Relaxed structures: amorphous Ge31Ga28Te41

A learned potential made each cell by melting and quenching, and DFT then relaxed it at 0 K.

A cell of the glass, with its volume free (28 Ga, 31 Ge and 41 Te atoms), relaxed in r2SCAN+rVV10:
100
Lattice="14.3495 0 0 0 14.3495 0 0 0 14.3495" pbc="T T T"
Te 8.473 8.596 0.115
Te 12.64 6.267 0.411
Ge 10.338 2.723 0.466
Te 2.284 4.095 0.903
Ge 4.558 11.394 0.921
Ga 2.09 11.887 0.994
Ge 7.417 5.406 1.126
Te 6.474 2.652 1.359
Te 8.316 12.967 1.514
Ga 8.741 1.217 1.611
Te 0.588 9.77 1.737
Te 3.673 7.661 1.887
Ga 0.066 5.148 2.042
Ge 13.123 13.359 2.369
Te 1.333 13.98 2.398
Ga 10.624 3.72 2.761
Ge 5.498 5.965 2.751
Te 11.098 9.179 2.892
Te 6.118 10.262 2.874
Ga 12.923 10.997 3.004
Te 4.78 14.284 3.346
Ga 4.837 3.643 3.418
Te 13.093 3.508 3.616
Te 9.242 5.74 3.609
Ga 6.801 12.72 3.736
Ga 12.398 0.865 3.817
Te 0.965 6.845 4.071
Te 9.836 1.54 4.165
Te 2.334 2.777 4.248
Ge 2.839 12.802 4.477
Ga 5.848 6.614 5.094
Ga 10.168 9.762 5.232
Te 6.549 2.685 5.291
Ge 5.83 9.068 5.274
Te 14.267 11.001 5.362
Te 10.488 12.434 5.382
Ga 2.002 0.481 5.73
Ga 1.776 4.901 5.682
Ga 7.676 5.123 5.715
Ga 13.978 8.435 5.901
Ge 7.854 12.344 5.985
Te 13.588 0.629 6.271
Ge 7.94 9.887 6.261
Te 11.503 7.866 6.635
Te 4.107 10.522 6.563
Te 3.971 5.698 6.9
Ga 12.694 12.524 6.915
Ga 4.927 3.255 7.239
Te 14.201 4.365 7.453
Te 1.398 8.301 7.84
Te 3.239 1.385 8.028
Te 6.524 13.466 7.955
Ge 8.326 4.858 8.137
Ge 10.735 4.201 8.579
Ge 7.571 9.233 8.635
Ge 5.189 9.842 8.879
Te 10.402 1.556 9.034
Ga 14.133 6.585 8.985
Ga 1.364 2.909 9.085
Ge 12.097 7.982 9.203
Ga 7.804 0.938 9.295
Te 6.512 3.325 9.418
Te 11.931 12.317 9.361
Te 2.44 12.479 9.394
Ge 7.951 6.924 9.473
Ga 1.122 10.111 9.933
Te 4.141 7.58 9.964
Ge 13.016 10.101 10.212
Te 14.051 1.234 10.332
Ge 10.107 7.335 10.524
Te 8.694 10.779 10.558
Ga 4.457 11.228 10.794
Te 2.544 4.292 10.969
Ge 0.574 6.035 11.174
Te 10.83 4.932 11.288
Ge 6.314 7.207 11.41
Ga 1.677 14.049 11.355
Ge 2.836 9.312 11.623
Te 8.05 0.003 11.782
Ge 10.086 1.625 11.788
Ge 6.533 11.376 12.21
Ga 9.916 8.901 12.325
Ga 13.259 4.902 12.493
Ga 6.362 2.482 12.621
Ge 12.199 9.764 12.556
Te 3.613 0.802 12.734
Ge 13.787 2.52 12.663
Ge 1.483 7.635 12.731
Ge 9.001 3.633 12.879
Ge 6.385 9.057 13.028
Ga 1.829 2.672 13.074
Te 0.596 12.31 13.061
Te 5.453 5.386 13.162
Ge 11.897 1.264 13.508
Te 10.985 11.799 13.566
Ga 13.91 8.587 13.911
Ge 4.169 9.25 14.018
Ga 3.074 6.34 14.054
Ge 6.125 13.089 14.181
Ge 12.805 13.464 14.269

A cell of the glass, with its volume free (28 Ga, 31 Ge and 41 Te atoms), relaxed in r2SCAN+rVV10:
100
Lattice="14.2014 0 0 0 14.2014 0 0 0 14.2014" pbc="T T T"
Ga 0.147 2.372 0.073
Te 3.165 10.633 0.101
Ge 6.814 10.837 0.09
Ga 3.868 4.82 0.201
Te 9.469 11.264 0.181
Ge 3.807 0.269 0.653
Te 4.095 7.467 0.75
Te 8.491 7.153 0.775
Ga 8.664 0.795 1.186
Ge 12.624 0.917 1.16
Ge 1.981 3.551 1.225
Te 13.088 12.524 1.628
Te 5.859 3.786 1.669
Te 9.311 3.194 2.02
Ge 4.051 12.362 1.978
Ge 3.763 2.199 2.233
Ge 6.3 11.542 2.37
Te 11.465 6.31 2.628
Ge 10.916 11.152 2.578
Te 0.834 8.96 2.945
Ga 7.618 13.55 2.869
Ge 11.549 2.221 2.951
Te 1.104 5.165 3.046
Ge 4.768 7.789 3.334
Ge 8.87 8.415 3.452
Ga 12.795 4.273 3.554
Ge 6.591 9.496 3.75
Ga 5.75 5.543 3.792
Ga 0.419 11.546 3.845
Ga 12.777 7.963 4.054
Ge 2.732 12.257 4.089
Te 0.464 1.233 4.303
Te 9.675 12.783 4.267
Ge 4.545 1.768 4.521
Te 8.222 5.993 4.527
Ga 6.818 0.804 4.66
Ge 2.746 8.367 4.684
Ga 11.702 9.948 4.824
Ga 10.915 0.946 4.94
Ge 2.701 0.288 5.183
Te 4.577 4.072 5.725
Ge 1.685 4.204 5.716
Ge 3.421 10.48 5.736
Ge 13.041 11.731 5.667
Te 8.811 2.361 5.801
Ga 5.819 10.421 5.947
Ga 12.898 14.163 5.941
Te 12.781 4.201 6.229
Ge 12.579 6.792 6.244
Te 9.502 9.58 6.194
Ga 2.237 6.588 6.31
Te 5.942 13.208 6.66
Ge 6.626 7.418 6.829
Ge 3.209 13.459 7.403
Ge 10.628 7.683 7.59
Te 0.35 7.832 7.791
Ga 14.118 11.41 7.834
Ge 2.364 11.17 7.858
Te 9.959 13.172 8.065
Te 8.594 5.947 8.192
Ga 9.362 1.506 8.28
Te 4.202 6.625 8.256
Te 6.844 9.868 8.339
Te 14.183 14.12 8.319
Te 1.208 3.607 8.703
Te 6.962 2.404 9.111
Ga 6.361 14.05 9.175
Ga 0.441 5.937 9.617
Ga 4.792 8.843 9.58
Ga 11.554 8.516 9.713
Ga 11.93 13.877 9.685
Te 11.428 2.349 9.813
Te 3.773 0.217 9.864
Ge 13.241 10.277 9.877
Ge 3.051 10.425 10.163
Te 12.072 5.98 10.436
Ga 2.556 2.561 10.672
Te 7.941 12.686 10.701
Ga 8.247 6.555 10.755
Te 9.4 8.915 11.201
Ge 0.992 9.687 11.335
Te 5.833 7.343 11.577
Te 12.299 12.087 11.565
Ga 6.579 2.704 11.722
Te 4.333 4.145 11.782
Te 1.539 7.026 11.82
Ge 3.625 12.213 11.918
Te 0.678 1.238 11.955
Ga 10.739 2.933 12.332
Te 8.484 4.391 12.54
Ge 6.08 12.436 12.496
Ga 13.261 6.552 12.711
Ge 1.948 13.448 13.342
Te 10.65 0.524 13.508
Ge 0.478 11.121 13.464
Te 6.288 0.699 13.616
Ga 10.134 8.786 13.734
Te 12.466 4.27 13.927
Ga 6.45 8.403 13.915
Te 12.73 8.701 14.103

A cell of the glass, with its volume free (28 Ga, 31 Ge and 41 Te atoms), relaxed in r2SCAN+rVV10:
100
Lattice="14.2627 0 0 0 14.2627 0 0 0 14.2627" pbc="T T T"
Ge 5.608 4.183 0.011
Te 2.93 3.51 0.118
Ge 10.433 8.517 0.079
Te 12.574 4.641 0.183
Te 10.895 13.335 0.347
Ga 8.108 7.812 0.5
Te 5.38 12.979 0.923
Ga 10.399 10.686 1.244
Te 1.089 12.336 1.278
Te 9.248 3.334 1.413
Ga 11.747 6.788 1.367
Ga 5.812 10.37 1.405
Ga 6.622 3.314 2.179
Ga 10.631 1.101 2.267
Ge 7.984 6.906 2.72
Te 3.874 9.099 2.659
Te 8.111 11.061 2.716
Te 13.283 1.654 2.826
Ge 9.994 5.576 2.767
Ge 0.255 9.597 2.852
Te 2.896 1.283 3.132
Ge 13.303 7.415 3.201
Te 12.084 10.871 3.274
Ga 0.726 13.962 3.316
Te 0.991 5.581 3.384
Ga 4.877 13.754 3.392
Ge 6.621 1.252 3.623
Te 5.861 5.651 3.558
Te 9.076 0.099 4.191
Ge 8.466 8.894 4.215
Ga 14.102 3.529 4.657
Ga 3.306 9.83 5.057
Ge 10.454 5.366 5.161
Ge 10.756 9.324 5.205
Ge 12.083 7.216 5.318
Ge 0.412 12.91 5.503
Te 0.697 10.238 5.561
Ga 3.303 1.597 5.734
Ge 11.915 3.507 5.693
Te 4.472 12.238 5.668
Ga 10.964 1.228 5.773
Te 5.825 2.329 5.896
Ga 1.472 6.037 5.983
Ga 6.016 6.876 5.996
Ge 6.968 9.191 6.161
Ge 12.286 13.394 6.256
Te 1.666 3.406 6.72
Te 3.483 7.614 6.701
Ge 2.453 13.728 6.707
Ge 11.153 11.209 6.861
Ge 7.341 0.029 7.003
Ge 9.204 5.881 7.25
Ge 13.606 6.627 7.167
Te 9.102 8.428 7.667
Te 9.263 1.814 7.794
Te 6.818 5.175 7.847
Te 8.803 11.847 7.971
Te 12.649 4.243 8.15
Te 12.955 0.248 8.615
Ge 12.551 10.388 8.727
Ga 13.159 8.041 9.089
Ge 2.224 13.165 9.127
Te 5.889 0.702 9.247
Ge 10.475 5.325 9.305
Te 4.369 11.642 9.308
Ga 14.228 12.132 9.256
Te 1.477 9.032 9.71
Ga 10.531 0.612 9.78
Te 6.236 8.557 9.769
Te 4.497 4.555 10.238
Te 2.412 1.388 10.292
Ge 9.757 12.627 10.295
Ga 6.579 2.896 10.573
Ge 8.906 3.884 10.666
Ge 11.579 7.058 10.732
Ge 14.001 2.104 10.826
Ge 11.269 10.753 10.822
Te 0.576 4.739 10.864
Ga 3.93 9.331 10.91
Ge 5.309 13.292 11.299
Ga 5.962 6.415 11.401
Ga 7.718 9.533 11.77
Te 10.484 2.159 11.923
Ge 10.16 8.785 11.879
Te 13.48 11.874 11.897
Te 7.8 12.293 12.01
Ga 0.868 9.752 12.148
Ga 2.783 5.149 12.285
Ga 13.109 6.094 12.415
Te 8.244 5.686 12.544
Te 6.062 1.881 12.922
Ga 2.506 1.24 13.027
Te 4.19 7.426 13.143
Te 3.125 10.775 13.074
Te 14.139 1.623 13.512
Ge 6.322 9.002 13.713
Ga 8.542 0.933 13.848
Te 0.272 7.887 13.756
Ga 3.064 13.3 13.91
Ga 13.458 13.442 14.084

A cell of the glass, with its volume free (28 Ga, 31 Ge and 41 Te atoms), relaxed in r2SCAN+rVV10:
100
Lattice="14.2965 0 0 0 14.2965 0 0 0 14.2965" pbc="T T T"
Te 9.95 8.942 0.119
Ga 4.277 4.119 0.208
Ga 10.642 11.534 0.443
Te 2.233 13.08 0.356
Te 3.622 6.726 0.544
Ga 4.068 9.696 0.785
Ga 1.072 5.779 1.004
Te 13.252 7.584 1.218
Ge 6.338 10.397 1.218
Ge 7.302 6.051 1.373
Te 13.049 11.603 1.36
Te 2.168 3.147 1.493
Ge 6.162 3.866 1.669
Ge 7.22 1.656 1.782
Te 1.919 9.912 2.151
Te 5.056 0.198 2.371
Ge 6.711 8.293 2.396
Te 9.027 12.372 2.37
Ge 9.188 8.378 2.601
Te 13.025 3.919 2.684
Ge 9.401 5.934 2.693
Ga 11.783 6.214 2.944
Te 12.593 0.471 3.393
Ge 1.844 6.157 3.558
Ga 8.562 1.811 3.88
Ge 11.052 2.588 3.897
Ge 5.208 3.769 3.905
Ga 9.908 10.273 3.87
Ge 3.812 1.702 4.212
Ga 10.747 13.16 4.286
Ge 4.109 5.822 4.542
Ge 6.021 7.393 4.576
Ga 2.734 10.216 4.625
Ge 0.52 4.372 4.665
Ga 8.037 5.968 4.766
Te 12.136 11.071 4.9
Ge 1.455 2.2 5.343
Te 1.231 8.074 5.343
Te 5.13 11.126 5.257
Te 12.033 7.267 5.426
Te 7.322 3.529 5.558
Te 1.541 12.418 5.64
Te 8.909 0.013 5.733
Ga 13.503 1.073 5.853
Ge 9.505 7.307 6.319
Te 8.838 9.914 6.296
Ga 13.24 5.057 6.421
Ga 6.326 9.013 6.375
Te 11.537 3.024 6.49
Te 4.79 0.861 6.573
Te 3.961 5.191 7.12
Ge 3.78 12.616 7.219
Ga 2.843 2.678 7.314
Ga 1.903 6.865 7.64
Ge 13.159 13.925 7.821
Ga 0.311 11.934 8.003
Te 13.579 9.547 8.111
Te 3.181 8.963 8.596
Te 0.007 5.498 8.747
Ge 8.937 7.363 8.728
Te 6.348 7.893 8.789
Te 10.704 13.263 8.754
Te 6.859 11.63 9.277
Ge 2.001 1.912 9.494
Te 9.649 5.033 9.552
Ge 14.011 0.977 9.699
Te 7.397 1.83 9.664
Ge 3.436 14.116 9.995
Te 12.105 2.8 10.055
Ge 1.561 12.468 10.109
Ga 9.959 1.087 10.242
Ga 12.499 10.091 10.347
Ga 6.009 13.83 10.303
Te 3.777 5.597 10.645
Te 10.1 8.893 10.591
Ge 2.171 10.172 10.707
Ge 11.904 12.351 10.959
Ga 8.302 10.835 11.31
Ga 13.931 13.611 11.496
Ga 2.787 2.077 11.765
Ga 8.687 4.775 11.938
Ge 6.964 3.009 12.022
Ge 4.602 3.632 12.132
Te 0.165 9.415 12.287
Te 4.236 9.923 12.338
Ga 4.475 7.27 12.415
Ge 10.001 12.25 12.488
Ga 3.56 13.958 12.544
Ga 12.682 3.286 12.635
Te 0.23 5.175 12.659
Te 9.866 0.553 12.86
Te 7.151 6.862 12.968
Te 6.119 13.324 12.96
Ge 12.207 6.714 13.109
Ge 7.501 9.582 13.405
Ge 0.026 12.012 13.425
Ga 7.406 1.217 13.653
Te 13.313 1.018 13.781
Ga 1.58 1.44 13.847
Te 10.591 4.45 13.839

A cell of the glass, with its volume free (28 Ga, 31 Ge and 41 Te atoms), relaxed in r2SCAN+rVV10:
100
Lattice="14.128 0 0 0 14.128 0 0 0 14.128" pbc="T T T"
Te 13.137 10.365 0.005
Ge 10.343 6.264 0.055
Ge 10.138 1.764 0.234
Ge 4.345 6.241 0.179
Te 2.552 4.297 0.34
Ga 11.185 8.523 0.276
Te 12.208 0.035 0.384
Ge 7.273 3.465 0.386
Te 1.963 0.005 0.579
Ge 6.627 5.812 0.881
Ge 5.695 1.682 1.013
Ga 2.777 7.942 1.099
Ge 4.882 11.802 1.19
Ga 3.409 2.121 1.548
Te 13.074 3.564 1.586
Te 6.98 10.272 1.765
Te 0.272 7.384 2.039
Ga 9.071 3.173 2.101
Ga 8.124 12.787 2.085
Ga 11.852 11.045 2.293
Ga 1.121 4.888 2.447
Ge 10.153 5.403 2.604
Te 10.413 8.915 2.72
Ge 6.589 0.42 3.011
Ge 7.689 5.992 3.091
Ge 10.337 12.791 3.149
Te 3.287 12.038 3.325
Te 4.086 8.149 3.404
Ge 2.735 1.832 3.893
Ga 12.709 2.195 3.881
Te 5.747 4.214 3.964
Ge 8.385 1.786 4.069
Te 13.858 11.109 4.066
Te 0.521 0.505 4.196
Ge 4.51 0.053 4.387
Ge 10.649 0.809 4.4
Ga 0.045 8.52 4.453
Ge 2.011 4.167 4.638
Ge 3.899 5.93 4.869
Te 7.336 7.995 4.902
Te 9.442 11.31 5.144
Te 13.494 4.425 5.314
Te 10.039 4.934 5.587
Ga 7.772 3.526 5.791
Ga 3.232 10.596 5.752
Ga 11.879 10.76 5.797
Te 12.059 8.095 6.081
Te 1.875 8.29 6.36
Te 5.746 11.07 6.471
Ge 5.38 7.07 6.568
Ga 4.332 13.44 6.737
Ga 10.658 0.09 6.765
Ga 8.804 6.865 6.863
Te 2.084 12.343 7.301
Te 4.793 1.84 7.478
Ga 13.245 3.63 7.821
Te 12.346 12.373 7.849
Te 6.768 5.289 7.897
Te 8.31 13.526 7.881
Te 0.585 1.46 7.977
Ge 7.511 1.999 8.11
Ga 13.799 7.832 8.094
Ga 5.455 9.023 8.147
Te 10.806 2.545 8.153
Te 2.458 5.25 8.563
Ge 9.69 8.413 8.671
Ga 2.752 2.617 8.977
Ge 13.93 5.57 9.117
Ge 11.176 10.467 9.392
Te 10.45 6.051 9.802
Te 7.432 9.14 9.795
Te 3.513 9.298 9.96
Te 13.358 9.331 10.186
Ga 9.226 14.021 10.348
Ga 13.655 1.134 10.445
Ge 11.188 1.366 10.483
Ga 2.977 6.787 10.724
Te 7.11 1.6 10.839
Ge 7.661 6.019 10.993
Te 0.427 12.801 10.952
Ge 10.309 11.95 11.218
Te 3.079 2.239 11.534
Te 4.895 12.687 11.472
Ga 13.85 5.19 11.566
Te 4.943 5.546 11.827
Ge 0.48 2.832 11.888
Ge 8.108 3.692 12.115
Ge 10.465 2.98 12.193
Ga 4.972 10.063 12.152
Ga 2.547 13.821 12.155
Ge 11.483 5.246 12.25
Te 1.098 7.239 12.464
Te 9.566 9.827 12.529
Ga 12.391 12.377 12.531
Ge 7.138 9.268 13.342
Ge 8.043 6.905 13.353
Te 8.563 13.618 13.701
Ga 5.83 13.789 13.784
Ga 0.038 1.772 14.047
Te 3.025 10.312 13.998

A cell of the glass, with its volume free (28 Ga, 31 Ge and 41 Te atoms), relaxed in r2SCAN+rVV10:
100
Lattice="14.291 0 0 0 14.291 0 0 0 14.291" pbc="T T T"
Ge 10.154 4.793 0.275
Ga 4.159 0.095 0.434
Te 7.957 11.242 0.409
Ge 6.445 3.338 0.833
Ge 13.447 7.726 0.972
Te 10.997 0.995 1.389
Te 6.499 0.672 1.459
Ge 13.105 2.608 1.624
Te 8.014 8.077 1.646
Ge 1.173 1.655 1.737
Te 3.926 9.767 1.705
Ga 1.772 11.515 1.744
Ge 2.429 13.827 2.167
Te 11.509 6.363 2.293
Te 8.669 3.808 2.377
Te 1.414 6.948 2.395
Te 11.852 10.737 2.518
Ga 4.915 3.621 2.852
Ge 2.45 3.274 3.149
Ga 11.429 13.36 3.104
Ga 7.635 6.112 3.22
Ge 0.099 10.743 3.37
Ga 12.839 4.305 3.478
Te 5.019 6.227 3.793
Ga 0.839 4.905 4.031
Te 13.559 0.21 4.207
Ga 0.643 8.581 4.307
Ge 3.082 13.976 4.598
Te 9.406 14.076 4.741
Te 5.452 12.908 4.755
Te 8.634 9.778 4.915
Ga 11.298 9.644 4.974
Ge 2.987 2.088 5.225
Te 12.75 7.429 5.316
Ga 13.907 12.13 5.305
Te 11.159 3.606 5.536
Te 5.616 2.546 5.564
Te 8.458 5.94 5.82
Te 2.95 8.866 5.848
Ga 11.589 1.029 5.892
Ga 5.911 5.127 6.013
Ga 9.348 11.974 6.297
Ge 1.339 5.333 6.401
Te 1.687 12.911 6.739
Te 11.899 11.3 6.91
Ge 1.658 2.969 7.118
Ge 8.145 8.27 7.112
Ge 5.35 12.177 7.257
Ge 13.651 6.407 7.59
Ga 2.795 6.813 7.626
Ge 3.202 10.854 7.604
Ga 12.289 4.383 7.892
Te 12.352 0.36 8.305
Ge 13.832 2.524 8.298
Ge 6.034 8.848 8.444
Te 7.778 11.943 8.402
Te 5.403 6.152 8.461
Te 10.261 7.813 8.524
Te 4.343 14.25 8.681
Te 8.67 1.613 8.952
Te 3.45 3.201 8.97
Ge 13.81 7.746 9.761
Te 14.011 10.394 9.785
Ge 1.848 7.03 9.898
Ga 2.306 10.795 9.983
Ga 6.412 0.965 10.074
Ge 11.306 4.56 10.178
Ge 9.01 3.764 10.406
Te 10.344 11.774 10.464
Ge 0.293 2.756 10.616
Ge 1.948 4.621 10.611
Ga 6.832 4.89 10.578
Ga 9.606 9.313 10.577
Ge 2.89 13.129 10.795
Te 6.961 9.03 11.045
Te 3.393 8.69 11.25
Ge 11.778 0.409 11.309
Ga 12.222 6.602 11.36
Ga 1.424 0.763 11.536
Ge 12.343 2.825 11.595
Te 6.775 13.186 11.64
Te 5.602 2.878 11.775
Ge 6.89 6.621 12.284
Ga 3.505 4.416 12.481
Ga 13.165 11.157 12.515
Te 10.754 8.342 12.801
Ge 4.406 12.829 12.769
Te 8.888 2.858 12.93
Te 13.762 13.919 12.924
Ga 10.155 0.407 13.171
Te 14.003 5.824 13.335
Ga 10.627 11.777 13.275
Te 1.492 11.122 13.468
Te 2.589 2.11 13.754
Ga 8.832 6.774 13.843
Ge 12.38 3.795 13.855
Te 4.774 6.271 13.888
Ge 2.355 8.586 13.931
Ga 8.031 13.757 13.908
Ga 5.376 11.096 14.235
